Relaxed point defects in TeAl2O6 (P42/mnm)

Each is one defect in a periodic cell, named by the atoms that it adds and removes. Nearby atoms may have rearranged, and its site needn't be the most stable one. Unless it was free, the lattice is the bulk crystal's, which may come from another functional.

Al in place of one O atom (Al21O59Te10, charge +4, atomic moments summing to 0.8 μB), loosely relaxed in r2SCAN:
90
Lattice="4.4551 0 8.724 4.4551 -8.9103 0 8.9103 4.4551 0" pbc="T T T"
O 3.046 -5.85 0.022
O 10.342 -3.136 0.036
O 3.073 -1.387 0.016
Te 8.944 -0.008 0.009
O 5.801 1.3 0.007
O 10.29 1.353 0.031
O 7.515 3.063 0.039
Te 8.884 4.416 0.012
O 7.444 -5.667 0.106
O 5.931 -3.294 0.191
Al 6.806 -6.901 1.289
Al 6.659 2.112 1.443
O 5.232 -5.464 1.496
O 9.775 -5.396 1.467
O 3.568 -3.61 1.476
O 12.549 -3.571 1.521
O 8.154 -3.546 1.489
Al 2.21 -2.226 1.469
Al 11.138 -2.243 1.485
Al 6.718 -1.922 1.457
O 5.28 -0.901 1.469
O 9.77 -0.924 1.478
O 3.568 0.79 1.496
O 8.027 0.811 1.475
O 9.793 3.62 1.526
Al 6.655 -4.438 1.622
O 7.405 -5.786 2.702
O 5.9 -3.223 2.805
O 11.911 -5.911 2.899
Al 13.154 -4.666 2.926
O 10.328 -3.156 2.927
O 3.096 -1.389 2.916
O 7.555 -1.35 2.947
O 11.96 -1.36 2.924
Al 8.943 -0.017 2.944
O 5.783 1.255 2.907
O 10.262 1.33 2.912
Al 4.269 -4.477 2.99
Al 9.093 -4.476 2.962
Al 4.445 -0.073 2.954
O 5.28 -5.312 4.346
O 8.073 -3.647 4.33
O 12.573 -3.58 4.32
O 9.767 3.622 4.318
O 8.058 -8.061 4.352
O 9.729 -5.422 4.369
Te 6.718 -2.267 4.403
Te 11.143 -2.249 4.403
O 5.3 -0.968 4.361
O 9.766 -0.919 4.385
O 8.055 0.831 4.378
O 12.498 0.872 4.401
Te 6.64 2.112 4.382
Te 11.116 2.216 4.38
Te 6.617 -6.736 4.458
O 7.523 -5.828 5.825
O 11.961 -5.832 5.811
Al 8.913 -4.499 5.79
Al 13.339 -4.499 5.79
O 5.835 -3.158 5.827
O 10.311 -3.182 5.85
O 7.554 -1.374 5.849
Al 4.431 -0.066 5.825
Al 8.917 -0.033 5.808
Al 13.356 -0.016 5.835
O 5.782 1.276 5.849
O 10.257 1.319 5.832
O 11.976 3.093 5.839
O 14.688 -3.159 5.931
O 12.027 -1.39 5.852
O 14.219 -5.431 7.245
O 8.038 -3.566 7.246
O 8.038 -8.052 7.284
Al 11.087 -6.701 7.253
O 9.729 -5.363 7.286
O 12.524 -3.628 7.297
Al 11.185 -2.28 7.299
Al 15.592 -2.254 7.304
Al 6.653 -2.226 7.3
O 9.768 -0.973 7.285
O 5.295 -0.925 7.286
O 14.25 -0.9 7.281
O 8.043 0.888 7.285
O 12.513 0.862 7.281
Al 11.156 2.16 7.29
O 10.287 -7.596 8.702
Te 8.781 -4.491 8.693
Te 13.506 -4.481 8.684
O 12.003 -1.371 8.707
Te 8.897 -0.054 8.699

Al in place of one O atom (Al21O59Te10, charge -2, atomic moments summing to 0.9 μB), loosely relaxed in r2SCAN:
90
Lattice="4.4551 0 8.724 4.4551 -8.9103 0 8.9103 4.4551 0" pbc="T T T"
O 7.562 -1.287 0.017
O 10.274 1.396 0.018
O 7.495 3.07 0.006
Al 6.906 -6.541 1.36
O 9.739 -5.368 1.373
O 7.972 -3.599 1.385
Al 6.68 -2.198 1.404
Al 11.025 -2.155 1.422
Al 6.628 2.209 1.386
O 3.606 -3.478 1.515
Al 2.281 -2.25 1.463
O 5.313 -0.842 1.469
O 9.736 -0.814 1.457
O 3.551 0.881 1.491
O 8.018 0.914 1.46
O 9.905 3.561 1.566
O 12.677 -3.482 1.781
O 5.42 -5.766 1.97
O 10.119 -3.091 2.663
Al 8.931 -4.433 2.834
O 11.957 -1.203 2.752
O 11.923 -5.869 2.851
O 7.741 -5.835 2.872
Al 13.322 -4.85 2.917
Al 4.427 -4.282 2.9
O 5.847 -3.115 2.883
O 3.141 -1.353 2.944
O 7.536 -1.339 2.879
Al 4.493 -0.035 2.933
Al 8.865 0.036 2.908
O 5.787 1.337 2.875
O 10.265 1.342 2.923
Al 13.317 -2.277 3.027
O 12.956 -3.595 4.181
Te 6.748 -6.832 4.315
O 5.082 -5.416 4.348
O 9.818 -5.25 4.312
O 8.09 -3.572 4.321
O 8.015 0.909 4.34
O 8.2 -8.104 4.386
Te 11.073 -6.688 4.354
Te 6.71 -2.248 4.359
O 5.353 -0.915 4.355
O 9.636 -0.789 4.376
O 12.523 0.885 4.392
Te 11.176 2.187 4.381
O 9.84 3.507 4.359
Te 10.873 -2.251 4.476
O 7.501 -5.8 5.72
O 12.042 -5.763 5.725
Al 8.864 -4.475 5.786
Al 13.459 -4.42 5.766
O 5.831 -3.166 5.784
O 7.557 -1.362 5.829
Al 4.502 -0.06 5.81
Al 13.302 -0.08 5.816
Al 8.858 0.062 5.812
O 5.87 1.289 5.801
O 10.269 1.345 5.84
O 12.022 3.092 5.835
O 14.79 -3.159 5.93
O 10.066 -3.06 6.048
O 11.901 -1.261 5.968
O 9.765 -5.435 7.002
O 8.098 -8.001 7.141
Al 11.119 -6.628 7.219
O 14.214 -5.361 7.227
O 12.506 -3.546 7.193
O 5.378 -0.908 7.215
O 7.954 -3.668 7.261
Al 6.693 -2.277 7.275
Al 11.117 -2.168 7.326
Al 15.625 -2.236 7.258
O 14.235 -0.858 7.264
O 9.733 -0.811 7.255
O 8.018 0.929 7.255
O 12.515 0.938 7.257
Al 11.136 2.245 7.294
O 11.981 -5.718 8.626
Te 8.972 -8.853 8.694
O 10.393 -7.461 8.718
O 7.457 -5.919 8.709
Te 8.98 -4.53 8.672
Te 13.378 -4.402 8.661
O 14.76 -3.127 8.698
O 10.3 -2.922 8.713
O 7.528 -1.351 8.711
Te 8.873 -0.001 8.717
Te 13.366 0.051 8.707
O 10.238 1.344 8.71

Al in place of one Te atom (Al21O60Te9, charge -3), relaxed in r2SCAN:
90
Lattice="4.4551 0 8.724 4.4551 -8.9103 0 8.9103 4.4551 0" pbc="T T T"
O 3.13 -1.379 0.004
Te 4.449 0.004 0.009
O 5.812 1.349 0.002
O 10.307 1.331 0.001
O 7.542 3.079 -0.001
Al 6.619 -6.735 1.385
Al 11.225 -2.323 1.423
Al 6.685 -2.226 1.436
Al 2.147 -2.136 1.44
Al 6.749 2.277 1.39
O 5.319 -5.297 1.464
O 9.772 -5.327 1.47
O 3.572 -3.553 1.47
O 8.029 -3.579 1.459
O 12.487 -3.582 1.452
O 5.339 -0.876 1.475
O 9.799 -0.904 1.469
O 8.052 0.841 1.466
O 3.595 0.872 1.484
O 9.792 3.575 1.451
Al 13.369 -4.461 2.763
O 5.81 -7.55 2.897
O 7.545 -5.806 2.879
O 12.009 -5.819 2.905
Al 8.898 -4.462 2.912
Al 4.444 -4.442 2.916
O 5.81 -3.093 2.9
O 10.241 -3.097 2.906
O 3.125 -1.36 2.921
O 7.564 -1.357 2.899
O 12.003 -1.337 2.905
Al 4.465 0.007 2.948
Al 8.931 -0.009 2.917
O 10.282 1.332 2.916
O 5.824 1.354 2.89
Te 6.69 -6.692 4.346
O 5.315 -5.315 4.35
O 12.496 -3.603 4.341
Te 11.148 -2.242 4.348
O 9.764 3.588 4.344
O 8.061 -8.044 4.375
O 9.762 -5.311 4.358
O 8.042 -3.589 4.353
Te 6.677 -2.214 4.369
O 5.329 -0.852 4.379
O 9.782 -0.867 4.367
O 8.063 0.856 4.361
O 12.509 0.86 4.37
Te 6.685 2.228 4.359
Te 11.135 2.236 4.372
O 7.543 -5.788 5.804
O 12.001 -5.809 5.829
Al 13.36 -4.462 5.772
Al 8.894 -4.446 5.803
O 5.821 -3.118 5.815
O 10.261 -3.098 5.82
O 14.701 -3.096 5.798
O 7.583 -1.359 5.814
O 12.014 -1.362 5.82
Al 8.927 0.007 5.807
Al 13.381 -0.013 5.802
O 5.816 1.364 5.815
O 10.28 1.351 5.84
O 12.014 3.094 5.822
Al 4.457 0.005 5.956
O 14.229 -5.327 7.236
O 12.485 -3.579 7.245
O 14.252 -0.902 7.249
O 8.052 0.871 7.25
O 8.033 -8.031 7.268
Al 11.075 -6.732 7.33
O 9.773 -5.297 7.253
O 8.027 -3.552 7.251
Al 15.677 -2.319 7.279
Al 11.139 -2.229 7.283
Al 6.6 -2.133 7.296
O 5.338 -0.875 7.268
O 9.795 -0.876 7.26
O 12.507 0.841 7.256
Al 11.207 2.28 7.335
O 10.283 -7.534 8.72
O 7.518 -5.787 8.718
O 12.013 -5.804 8.718
Te 13.375 -4.459 8.712
Te 8.877 -4.44 8.722
O 10.272 -3.082 8.722
O 14.695 -3.077 8.716
O 12.008 -1.373 8.722
Al 4.457 0 8.722
Te 13.404 -0.016 8.723

Al in place of one Te atom (Al21O60Te9, charge -2, atomic moments summing to 0.9 μB), loosely relaxed in r2SCAN:
90
Lattice="4.4551 0 8.724 4.4551 -8.9103 0 8.9103 4.4551 0" pbc="T T T"
O 3.121 -1.375 0.002
Te 4.455 0.002 0.005
O 10.301 1.339 0.001
O 5.819 1.354 0.001
Al 6.635 -6.72 1.399
O 12.492 -3.584 1.441
Al 11.206 -2.301 1.426
Al 2.164 -2.156 1.439
Al 6.685 -2.227 1.438
Al 6.734 2.263 1.403
O 9.786 3.58 1.442
O 5.32 -5.309 1.458
O 9.779 -5.329 1.462
O 3.575 -3.559 1.47
O 8.031 -3.581 1.46
O 5.337 -0.873 1.472
O 9.796 -0.898 1.469
O 3.589 0.874 1.473
O 8.051 0.853 1.46
Al 13.368 -4.459 2.795
O 5.81 -7.554 2.893
O 7.549 -5.808 2.882
O 12.011 -5.815 2.899
Al 8.902 -4.462 2.914
Al 4.447 -4.446 2.917
O 5.81 -3.096 2.898
O 10.252 -3.102 2.901
O 3.116 -1.355 2.913
O 7.561 -1.354 2.898
O 12.008 -1.344 2.901
Al 4.462 0.006 2.943
Al 8.927 -0.007 2.917
O 10.276 1.341 2.91
O 5.821 1.354 2.891
Te 6.689 -6.691 4.35
O 12.501 -3.602 4.343
O 9.767 3.59 4.346
O 8.058 -8.045 4.373
O 5.318 -5.317 4.352
O 9.765 -5.315 4.358
O 8.044 -3.589 4.355
Te 6.678 -2.216 4.367
Te 11.147 -2.24 4.352
O 5.324 -0.854 4.377
O 9.781 -0.867 4.365
O 8.06 0.859 4.361
O 12.507 0.862 4.367
Te 6.685 2.228 4.36
Te 11.136 2.236 4.369
O 7.549 -5.796 5.81
O 12.004 -5.809 5.828
Al 13.363 -4.461 5.776
Al 8.898 -4.449 5.802
O 5.817 -3.111 5.819
O 10.264 -3.102 5.821
O 14.71 -3.101 5.806
O 7.573 -1.353 5.818
O 12.014 -1.36 5.821
Al 8.923 0.006 5.806
Al 13.377 -0.01 5.802
O 5.814 1.359 5.821
O 10.276 1.353 5.837
O 12.015 3.098 5.827
Al 4.457 0.003 5.924
O 14.235 -5.329 7.247
O 12.488 -3.582 7.247
O 14.25 -0.896 7.249
O 8.039 -8.035 7.277
Al 11.091 -6.718 7.316
O 9.774 -5.309 7.259
O 8.029 -3.557 7.251
Al 15.661 -2.3 7.281
Al 6.619 -2.154 7.293
Al 11.14 -2.229 7.282
O 5.333 -0.871 7.278
O 9.794 -0.874 7.259
O 8.046 0.874 7.257
O 12.505 0.854 7.262
Al 11.19 2.265 7.32
O 10.267 -7.551 8.72
O 7.524 -5.794 8.719
O 12.006 -5.81 8.718
Te 13.369 -4.457 8.715
Te 8.881 -4.439 8.721
O 10.273 -3.083 8.722
O 14.704 -3.081 8.717
O 12.007 -1.372 8.722
Al 4.457 -0.001 8.722
Te 13.399 -0.017 8.722
O 12.013 3.096 8.723

Te in place of one O atom (Al20O59Te11, charge +2), loosely relaxed in r2SCAN:
90
Lattice="4.4551 0 8.724 4.4551 -8.9103 0 8.9103 4.4551 0" pbc="T T T"
O 3.091 -5.795 0.016
O 7.559 -5.723 0.012
O 5.833 -3.108 0.018
O 10.321 -3.069 0.034
O 7.548 -1.385 0.004
O 3.018 -1.35 0.008
O 5.766 1.295 0.018
O 8 -3.654 1.422
O 12.498 -3.627 1.445
Al 2.156 -2.273 1.437
Al 6.682 -2.159 1.442
O 9.591 3.359 1.385
O 9.811 -5.324 1.453
O 5.2 -5.177 1.481
O 3.522 -3.511 1.473
Al 11.158 -2.178 1.457
O 5.312 -0.92 1.472
O 9.777 -0.889 1.468
O 3.625 0.767 1.549
O 8.019 0.841 1.456
Al 6.619 2.122 1.457
Al 6.94 -5.151 1.608
Te 6.222 -7.589 1.906
O 11.907 -5.909 2.908
Al 13.17 -4.69 2.898
O 5.884 -3.166 2.876
O 10.342 -3.092 2.89
O 7.564 -1.369 2.892
O 3.032 -1.338 2.888
O 12.019 -1.324 2.898
Al 8.906 -0.027 2.923
O 5.793 1.283 2.931
O 10.228 1.332 2.913
Al 4.363 -4.371 2.979
Al 9.124 -4.413 3.019
Al 4.511 -0.096 3
O 7.74 -5.539 3.094
O 12.572 -3.57 4.29
O 9.735 3.594 4.318
O 8.144 -8.09 4.392
O 5.273 -5.259 4.362
O 9.863 -5.321 4.437
O 8.197 -3.496 4.418
Te 6.74 -2.272 4.375
Te 11.177 -2.204 4.382
O 5.332 -0.971 4.375
O 9.771 -0.898 4.365
O 8.041 0.825 4.368
O 12.475 0.907 4.384
Te 6.654 2.139 4.424
Te 11.098 2.225 4.364
Te 6.688 -6.68 4.462
O 12.021 -5.838 5.839
Al 8.964 -4.461 5.826
Al 13.377 -4.439 5.774
O 5.847 -3.146 5.817
O 10.355 -3.139 5.837
O 7.526 -1.33 5.845
O 12.031 -1.344 5.839
Al 4.44 -0.058 5.784
Al 8.896 -0.031 5.798
Al 13.379 0.006 5.803
O 10.226 1.318 5.813
O 11.958 3.08 5.821
O 7.578 -5.791 5.875
O 14.715 -3.113 5.949
O 5.816 1.297 5.898
O 14.249 -5.387 7.21
O 8.04 -3.52 7.216
O 5.228 -0.993 7.22
O 9.782 -0.934 7.244
O 7.998 -8.073 7.25
Al 11.146 -6.676 7.324
O 9.765 -5.326 7.334
O 12.541 -3.578 7.257
Al 11.18 -2.255 7.286
Al 6.639 -2.232 7.263
Al 15.597 -2.206 7.303
O 14.233 -0.885 7.272
O 8.047 0.869 7.306
O 12.479 0.853 7.26
Al 11.097 2.136 7.255
O 10.238 -7.755 8.632
Te 13.503 -4.452 8.647
Te 13.225 4.304 8.648
Te 8.811 -4.356 8.699
Te 8.917 -0.098 8.695
Te 13.365 -0.017 8.72
O 14.747 1.309 8.697
O 11.865 3.014 8.705

Te in place of one O atom (Al20O59Te11, charge +4), loosely relaxed in r2SCAN:
90
Lattice="4.4551 0 8.724 4.4551 -8.9103 0 8.9103 4.4551 0" pbc="T T T"
O 3.224 -5.909 -0.001
O 10.284 -3.031 0.004
Te 8.791 -0.042 0.002
O 10.138 1.566 0.002
O 7.417 2.968 0.001
O 5.367 -5.359 1.433
O 9.76 -5.318 1.449
O 3.596 -3.633 1.436
O 9.818 -0.786 1.415
O 3.496 0.85 1.43
O 8.034 -3.57 1.455
O 12.489 -3.468 1.52
Al 6.686 -2.204 1.464
Al 11.031 -2.19 1.518
O 5.286 -0.883 1.454
O 8.025 0.901 1.463
Al 6.561 2.181 1.467
Al 6.934 -6.531 1.57
Al 2.397 -2.274 1.592
O 9.888 3.418 1.751
O 5.864 -7.501 2.852
O 11.981 -5.787 2.851
Al 8.953 -4.403 2.936
O 5.807 -3.118 2.867
O 10.262 -3.073 2.915
O 7.571 -1.337 2.862
O 11.981 -1.298 2.902
Al 4.454 -0.015 2.937
Al 8.933 0.025 2.941
O 10.356 1.286 2.948
O 5.761 1.35 2.895
O 7.631 -5.745 2.98
Al 4.445 -4.464 2.973
Al 13.374 -4.434 2.962
O 3.188 -1.386 2.966
O 8.082 -3.563 4.342
O 12.53 -3.543 4.349
Te 6.695 -2.23 4.313
O 5.353 -0.847 4.35
O 8.043 0.881 4.342
Te 6.686 2.238 4.318
O 8.048 -8.034 4.366
Te 6.692 -6.669 4.38
O 5.313 -5.336 4.358
O 9.803 -5.303 4.361
Te 11.154 -2.197 4.381
O 9.78 -0.861 4.359
O 12.531 0.888 4.402
Te 11.147 2.237 4.408
O 9.812 3.628 4.37
O 12.083 -5.746 5.724
O 7.533 -5.761 5.832
Al 8.917 -4.458 5.751
Al 13.393 -4.408 5.78
O 5.911 -3.179 5.78
O 10.277 -3.104 5.833
O 14.7 -3.074 5.828
O 7.634 -1.38 5.755
O 12.029 -1.325 5.846
Al 4.469 0.014 5.758
Al 8.902 -0.01 5.772
Al 13.394 0.031 5.792
O 10.22 1.347 5.831
O 5.853 1.412 5.852
O 11.987 3.117 5.879
O 5.435 -1.04 6.972
Al 11.385 -6.529 7.134
Al 6.855 -2.273 7.13
O 8.032 -7.927 7.203
Al 11.143 -2.201 7.241
Al 15.486 -2.188 7.223
O 9.825 -5.354 7.283
O 14.214 -5.318 7.272
O 8.058 -3.629 7.283
O 12.489 -3.569 7.261
O 9.741 -0.882 7.255
O 14.275 -0.786 7.314
O 7.946 0.853 7.282
O 12.484 0.904 7.266
Al 11.016 2.18 7.257
Te 9.073 -7.435 8.722
O 11.988 -5.839 8.717
Te 13.383 -4.404 8.72
Te 9.032 -4.348 8.722
O 10.32 -3.03 8.717
O 7.478 -1.384 8.722
O 11.961 -1.381 8.718
Te 8.881 -0.02 8.716
O 10.204 1.337 8.723
Te 13.68 3.343 8.723

Te in place of one O atom (Al20O59Te11, charge +6), loosely relaxed in r2SCAN:
90
Lattice="4.4551 0 8.724 4.4551 -8.9103 0 8.9103 4.4551 0" pbc="T T T"
O 3.113 -5.776 0.016
Te 8.933 -4.267 0.049
O 5.761 -3.052 0.016
O 10.324 -3.027 0.012
O 3.027 -1.461 0.017
O 7.513 -1.401 0.012
Te 8.878 -0.05 0.029
O 10.176 1.375 0.022
Te 8.709 4.284 0.034
Te 4.373 -4.345 0.067
Te 4.387 -0.187 0.052
O 5.379 -5.38 1.347
O 9.754 -5.294 1.429
O 12.52 -3.546 1.429
O 3.459 0.827 1.395
O 7.905 0.836 1.428
Al 6.553 2.17 1.427
O 9.78 3.648 1.437
O 3.52 -3.589 1.548
O 7.979 -3.579 1.493
Al 2.142 -2.274 1.466
Al 6.649 -2.222 1.47
Al 11.142 -2.145 1.471
O 5.304 -0.861 1.517
O 9.755 -0.862 1.498
Al 6.841 -6.544 1.584
O 12.007 -5.806 2.843
O 5.83 -7.485 2.903
Al 13.383 -4.387 2.948
O 5.744 -3.129 2.889
O 10.277 -3.089 2.885
O 7.489 -1.36 2.919
O 12.034 -1.363 2.913
O 3.002 -1.347 2.899
Al 8.82 -0.017 2.915
O 5.702 1.376 2.873
O 10.126 1.391 2.914
O 7.65 -5.773 2.966
Al 4.414 -4.46 2.976
Al 8.946 -4.401 2.957
Al 4.361 -0.016 2.955
O 8.015 -3.57 4.345
O 9.751 -0.843 4.342
Te 6.668 2.232 4.26
Te 11.05 2.234 4.344
O 7.963 -8.075 4.375
Te 6.697 -6.628 4.396
O 5.319 -5.295 4.377
O 9.849 -5.278 4.407
O 12.468 -3.603 4.38
Te 6.597 -2.257 4.352
Te 11.115 -2.209 4.364
O 5.24 -0.884 4.359
O 7.958 0.843 4.388
O 12.37 0.851 4.411
O 9.697 3.619 4.432
Al 8.825 -0.211 5.746
O 5.639 1.319 5.703
O 7.607 -5.778 5.841
Al 8.845 -4.339 5.766
Al 13.43 -4.196 5.789
O 5.723 -3.108 5.83
O 10.222 -3.063 5.826
O 7.46 -1.4 5.833
O 11.997 -1.37 5.832
Al 4.334 -0.094 5.751
Al 13.342 -0.037 5.811
O 11.952 3.059 5.848
O 14.761 -3.018 5.879
O 10.056 1.435 5.947
O 11.938 -6.019 6.038
O 9.74 -5.194 7.222
Al 11.329 2.082 7.238
Al 8.833 2.22 7.169
O 8.088 -7.981 7.312
O 14.235 -5.222 7.25
O 7.987 -3.57 7.275
O 12.46 -3.564 7.271
Al 6.603 -2.303 7.279
Al 11.107 -2.214 7.28
Al 15.598 -2.1 7.3
O 9.724 -0.9 7.26
O 14.231 -0.865 7.285
O 5.289 -0.834 7.302
O 7.895 0.72 7.254
O 12.465 0.777 7.265
Te 10.557 -6.875 7.41
O 10.016 1.435 8.549
O 12.123 -5.942 8.62
O 11.874 2.982 8.71

Te in place of one O atom (Al20O59Te11, charge -2), loosely relaxed in r2SCAN:
90
Lattice="4.4551 0 8.724 4.4551 -8.9103 0 8.9103 4.4551 0" pbc="T T T"
O 7.531 -1.325 0.016
O 10.29 1.357 0.005
O 5.485 -5.108 1.343
O 12.347 -3.605 1.304
Al 6.956 -6.49 1.357
O 9.778 -5.335 1.406
O 8.013 -3.575 1.411
O 3.653 -3.412 1.398
Al 2.213 -2.236 1.429
Al 6.669 -2.209 1.418
Al 11.092 -2.116 1.423
O 9.72 -0.843 1.445
O 3.582 0.896 1.447
Al 6.601 2.156 1.401
O 9.657 3.432 1.432
O 5.289 -0.872 1.461
O 7.997 0.878 1.462
O 11.976 -1.053 2.56
Te 5.14 -7.322 2.735
O 10.229 -3.074 2.76
O 7.414 2.914 2.845
O 7.697 -5.717 2.889
Al 4.469 -4.406 2.875
Al 8.975 -4.372 2.893
O 5.813 -3.061 2.882
O 3.054 -1.341 2.906
O 7.53 -1.343 2.884
Al 4.416 -0.02 2.935
Al 8.89 -0.021 2.933
O 5.717 1.313 2.903
O 10.234 1.365 2.892
Al 13.239 -5.02 3.092
O 8.089 -8.07 4.399
O 9.784 -5.3 4.375
O 5.421 -5.096 4.44
O 12.363 -4.084 4.444
O 8.07 -3.56 4.365
Te 6.686 -2.226 4.364
Te 11.237 -2.195 4.356
O 5.301 -0.889 4.356
O 9.702 -0.812 4.358
O 7.985 0.858 4.355
O 12.531 0.86 4.356
Te 11.173 2.142 4.381
Te 6.583 2.165 4.403
Te 6.773 -6.593 4.464
O 9.801 3.425 4.475
Al 13.36 -4.491 5.835
Al 8.99 -4.36 5.806
O 5.799 -3.046 5.849
O 7.525 -1.324 5.829
Al 4.42 -0.048 5.799
Al 8.902 -0.013 5.784
Al 13.379 0.007 5.846
O 12.02 3.062 5.827
O 11.993 -5.968 5.874
O 7.642 -5.762 5.897
O 14.722 -3.058 5.93
O 10.245 -3.043 5.896
O 5.732 1.303 5.858
O 10.288 1.298 5.858
O 12.075 -1.234 6.052
O 8 -8.07 7.236
O 8.027 -3.521 7.235
Al 11.094 -6.717 7.277
O 9.807 -5.286 7.253
O 14.265 -5.323 7.253
O 12.484 -3.594 7.253
Al 6.661 -2.213 7.283
Al 11.151 -2.173 7.264
Al 15.602 -2.199 7.311
O 5.292 -0.908 7.252
O 9.742 -0.87 7.263
O 14.299 -0.802 7.3
O 8.012 0.856 7.255
O 12.528 0.956 7.287
Al 11.13 2.22 7.282
O 12.082 -5.813 8.614
O 10.258 -7.571 8.657
O 7.581 -5.771 8.68
Te 8.918 -4.368 8.683
Te 13.403 -4.398 8.694
O 10.276 -2.995 8.674
O 14.7 -3.01 8.704
O 7.468 -1.313 8.723
Te 8.88 -0.017 8.706
Te 13.346 0.029 8.722
O 10.249 1.342 8.696
O 11.957 3.067 8.71
Te 13.328 4.429 8.692

Te in place of one O atom (Al20O59Te11, charge -4), loosely relaxed in r2SCAN:
90
Lattice="4.4551 0 8.724 4.4551 -8.9103 0 8.9103 4.4551 0" pbc="T T T"
O 7.588 -1.325 0.028
O 10.254 1.42 0.033
Al 6.981 -6.554 1.318
O 9.841 -5.301 1.4
O 8.015 -3.588 1.423
Al 6.688 -2.206 1.41
Al 11.005 -2.214 1.391
Al 6.623 2.161 1.382
O 3.607 -3.335 1.533
Al 2.202 -2.179 1.502
O 5.309 -0.867 1.455
O 9.784 -0.814 1.466
O 3.561 0.841 1.47
O 8.007 0.851 1.47
O 9.785 3.533 1.747
O 12.156 -3.701 1.78
O 5.719 -5.244 1.931
O 12.253 -1.182 2.317
Te 4.807 -6.971 2.501
O 7.892 -5.864 2.84
O 10.08 -2.972 2.844
Al 8.975 -4.406 2.877
Al 4.481 -4.2 2.908
O 5.818 -2.968 2.904
O 7.574 -1.35 2.885
Al 4.452 -0.039 2.937
Al 8.891 -0.016 2.949
O 5.735 1.295 2.875
O 10.232 1.329 2.95
O 7.447 2.853 2.87
Al 13.11 -4.873 3.046
O 3.113 -1.342 2.979
Te 6.772 -6.659 4.347
O 9.834 -5.276 4.341
O 8.03 -3.616 4.347
O 8.116 -8.119 4.372
O 5.288 -5.124 4.404
Te 6.725 -2.213 4.38
Te 11.191 -2.191 4.415
O 5.361 -0.873 4.361
O 9.706 -0.795 4.392
O 7.964 0.816 4.359
O 12.431 0.844 4.381
Te 6.579 2.144 4.384
Te 11.117 2.206 4.387
O 9.805 3.583 4.406
O 12.312 -4 4.463
O 12.083 -5.989 5.802
O 7.586 -5.788 5.808
Al 13.367 -4.459 5.819
Al 8.949 -4.406 5.779
O 5.801 -3.069 5.82
O 10.219 -3.012 5.841
O 7.581 -1.359 5.843
Al 4.434 -0.063 5.784
Al 8.896 0.009 5.799
Al 13.345 -0.017 5.832
O 5.764 1.295 5.839
O 12.016 3.043 5.825
O 14.632 -3.059 5.871
O 10.232 1.358 5.857
O 12.036 -1.291 6.051
O 9.87 -5.285 7.032
O 7.953 -8.095 7.076
Al 11.128 -6.621 7.217
O 14.264 -5.321 7.234
O 8.006 -3.565 7.218
O 12.465 -3.605 7.242
Al 15.586 -2.281 7.217
O 5.334 -0.918 7.156
O 8.03 0.86 7.24
Al 6.659 -2.23 7.281
Al 11.147 -2.204 7.311
O 9.758 -0.873 7.265
O 14.283 -0.798 7.282
O 12.503 0.923 7.271
Al 11.126 2.229 7.297
O 10.431 -7.334 8.643
O 7.457 -6.002 8.623
O 12.119 -5.769 8.62
Te 8.916 -8.879 8.655
Te 8.906 -4.499 8.674
Te 13.398 -4.413 8.687
O 14.672 -3.066 8.68
O 10.327 -2.981 8.708
O 7.45 -1.312 8.721
Te 8.865 -0.035 8.703
Te 13.373 0.043 8.722
O 10.212 1.329 8.705
O 11.946 2.991 8.717

Te in place of one O atom (Al20O59Te11, charge +3, atomic moments summing to 0.8 μB), loosely relaxed in r2SCAN:
90
Lattice="4.4551 0 8.724 4.4551 -8.9103 0 8.9103 4.4551 0" pbc="T T T"
O 3.05 -5.816 0.023
O 10.354 -3.125 0.035
O 3.038 -1.343 0.01
O 5.808 1.271 0.005
O 7.446 3.01 0.004
O 7.467 -5.637 0.094
O 5.926 -3.266 0.143
O 8.143 -3.513 1.434
Al 2.19 -2.255 1.448
Al 6.725 -2.03 1.447
O 9.691 3.499 1.437
O 9.818 -5.367 1.453
O 5.148 -5.334 1.501
O 12.552 -3.592 1.469
O 3.542 -3.539 1.48
Al 11.123 -2.213 1.473
O 5.296 -0.928 1.466
O 9.761 -0.905 1.469
O 3.669 0.799 1.506
O 8.031 0.838 1.463
Al 6.627 2.106 1.458
Al 6.768 -4.64 1.603
Te 6.332 -7.435 1.759
O 5.946 -3.243 2.793
O 11.906 -5.912 2.906
O 7.59 -5.541 2.895
Al 13.139 -4.673 2.922
O 10.341 -3.149 2.911
O 3.047 -1.329 2.883
O 7.556 -1.347 2.923
O 11.966 -1.339 2.91
Al 8.924 -0.015 2.931
O 5.81 1.249 2.924
O 10.243 1.343 2.906
Al 9.09 -4.482 2.977
Al 4.303 -4.432 2.995
Al 4.506 -0.098 3.003
O 12.58 -3.563 4.303
O 9.753 3.628 4.307
O 8.149 -8.093 4.383
O 9.789 -5.391 4.406
O 5.238 -5.26 4.371
O 8.171 -3.556 4.391
Te 6.749 -2.293 4.386
Te 11.149 -2.234 4.393
O 5.324 -1.017 4.36
O 9.759 -0.915 4.369
O 8.057 0.837 4.371
O 12.485 0.924 4.38
Te 6.648 2.122 4.414
Te 11.103 2.238 4.363
Te 6.632 -6.705 4.483
O 12.001 -5.818 5.821
Al 8.941 -4.494 5.814
Al 13.37 -4.452 5.788
O 5.854 -3.16 5.826
O 10.343 -3.182 5.848
O 12.011 -1.361 5.842
O 7.536 -1.344 5.843
Al 4.446 -0.057 5.782
Al 8.905 -0.034 5.79
Al 13.362 0.002 5.809
O 10.241 1.314 5.807
O 11.958 3.093 5.828
O 7.543 -5.8 5.872
O 5.833 1.281 5.897
O 14.702 -3.138 5.977
O 14.225 -5.427 7.229
O 8.054 -3.521 7.237
O 5.244 -0.978 7.238
O 9.778 -0.992 7.247
O 8.017 -8.063 7.255
Al 11.164 -6.639 7.306
O 9.735 -5.356 7.324
O 12.551 -3.59 7.274
Al 11.203 -2.29 7.289
Al 6.649 -2.225 7.272
Al 15.581 -2.228 7.313
O 14.228 -0.891 7.28
O 8.073 0.886 7.301
O 12.499 0.867 7.259
Al 11.112 2.136 7.254
O 10.266 -7.719 8.596
Te 13.499 -4.481 8.674
Te 8.779 -4.42 8.702
O 11.98 -1.351 8.704
Te 8.942 -0.097 8.671
Te 13.377 -0.007 8.721
O 14.745 1.341 8.722
Te 13.23 4.321 8.658
